Relaxed surfaces of CuMnFeO4 (P4122)

Miller indices refer to the conventional cell with roughly a = 5.7 Å, c = 9.2 Å. A slab's termination, or an adsorbate's site, needn't be the most stable one. Unless it was free, the lattice is the bulk crystal's, which may come from another functional.

A (113) slab (20 Cu, 20 Fe, 20 Mn and 80 O atoms, net moment 2.8 μB), relaxed in r2SCAN with the first 61 atoms held:
140
Lattice="8.0025 0 0 4.0013 15.1709 0 0 0 27.7018" pbc="T T F"
O 5.093 3.211 11.341
O 0.887 3.328 11.349
Mn 6.97 3.324 11.383
O 7.116 10.824 11.417
Mn 9.035 10.859 11.422
Fe 6.073 12.385 11.708
Mn 2.969 6.275 12.034
O 7.116 13.945 12
Mn 9.035 13.91 11.995
O 4.888 6.271 12.068
O 9.094 6.387 12.076
O 10.912 13.923 12.115
Fe 8.003 0.271 12.277
Cu 4.975 1.736 12.61
O 6.946 1.821 12.576
Cu 7.029 9.28 12.642
O 5.058 9.226 12.715
O 8.971 9.436 12.651
O 3.033 1.706 12.763
Fe 1.93 3.216 12.932
O 3.033 4.726 13.1
O 9.059 12.377 13.148
O 4.97 12.167 13.212
Cu 11.03 12.323 13.221
O 6.946 4.612 13.287
Cu 4.975 4.696 13.254
Fe 8.003 6.161 13.587
O 6.911 7.68 13.749
O 1.092 0.045 13.787
Mn 2.969 0.158 13.83
O 4.888 0.162 13.795
O 3.115 7.658 13.864
Mn 5.033 7.693 13.869
Fe 10.074 9.219 14.155
Mn 5.033 10.744 14.442
O 3.115 10.779 14.446
O 0.887 3.105 14.515
Mn 6.97 3.109 14.48
O 5.093 3.222 14.523
O 6.911 10.757 14.561
Fe 8.003 12.276 14.723
O 6.946 13.826 15.023
Cu 3.027 6.114 15.089
O 4.97 6.27 15.098
Cu 4.975 13.741 15.057
O 9.059 6.06 15.162
O 11.035 13.711 15.21
Fe 5.931 0.05 15.379
O 7.034 1.561 15.547
O 5.058 9.211 15.595
O 2.945 1.446 15.734
Cu 0.974 1.53 15.701
O 8.971 9.001 15.659
Cu 7.029 9.157 15.668
Fe 4.001 2.995 16.034
O 2.909 4.514 16.196
O 9.094 12.05 16.234
O 4.888 12.167 16.242
O 7.116 4.493 16.311
Mn 9.035 4.527 16.315
Mn 10.972 12.163 16.277
O 9.181 12.895 7.375
O 2.83 7.89 7.638
Mn 10.919 12.86 7.631
O 4.8 13.06 7.614
O 3.182 11.007 7.757
Cu 3.078 0.718 8.047
O 4.835 1.046 7.952
O 1.153 0.72 8.205
Fe 10.153 9.521 8.164
Cu 5.046 11.238 8.318
Cu 4.422 8.42 8.474
O 6.95 11.086 8.469
Fe 8 12.613 8.71
Mn 2.878 6.45 8.879
O 6.866 14.104 8.943
O 9.08 6.37 9.001
O 4.795 6.518 8.968
Mn 5.034 14.213 9.072
O 11.073 14.197 9.06
Fe 5.976 0.641 9.258
O 8.91 9.502 9.561
Mn 7.02 9.603 9.605
O 5.127 9.707 9.603
Mn 0.959 1.961 9.673
O 2.846 2.025 9.718
O 7.146 2.026 9.711
Fe 3.926 3.485 9.984
O 2.877 4.981 10.1
Cu 8.914 4.928 10.176
O 4.93 12.704 10.242
O 9.077 12.433 10.312
Cu 11.024 12.587 10.312
O 7.006 4.878 10.367
Fe 5.926 6.398 10.428
O 7.015 7.966 10.541
O 1.087 0.214 10.739
Cu 8.951 7.815 10.687
O 4.952 0.216 10.824
Cu 3.031 0.341 10.824
O 2.926 7.813 10.849
Fe 3.991 9.336 11.169
O 2.914 10.859 11.246
Fe 6.023 6.011 16.623
O 7.121 7.559 16.821
O 1.103 0.009 16.938
Mn 9.042 7.599 16.921
O 4.93 0.12 17.047
O 2.886 7.525 17.021
Mn 2.983 0.043 17.058
Fe 4.015 9.081 17.226
O 2.931 10.595 17.293
Cu 7.049 2.915 17.483
O 5.133 2.996 17.477
O 0.956 3.078 17.504
Cu 9.057 10.511 17.468
Fe 6.204 12.073 17.527
O 7.187 10.582 17.853
O 9.06 6.048 18.017
Cu 9.002 13.434 17.99
O 7.115 13.589 18.028
O 4.979 5.796 18.142
Cu 3.053 5.923 18.141
O 10.859 13.344 18.068
Fe 11.762 14.886 18.151
O 8.88 8.766 18.308
O 6.901 1.251 18.631
O 5.173 9.01 18.585
O 3.142 1.324 18.652
Mn 4.986 1.366 18.674
Mn 6.945 8.842 18.653
Fe 2.039 2.806 19.099
Mn 4.996 4.253 19.232
O 3.126 4.355 19.25
Fe 7.827 6.007 19.458
O 6.821 4.517 19.688
O 7.095 7.534 19.882
O 5.18 2.554 20.114
Cu 7.102 2.668 20.248
O 0.868 2.547 20.421
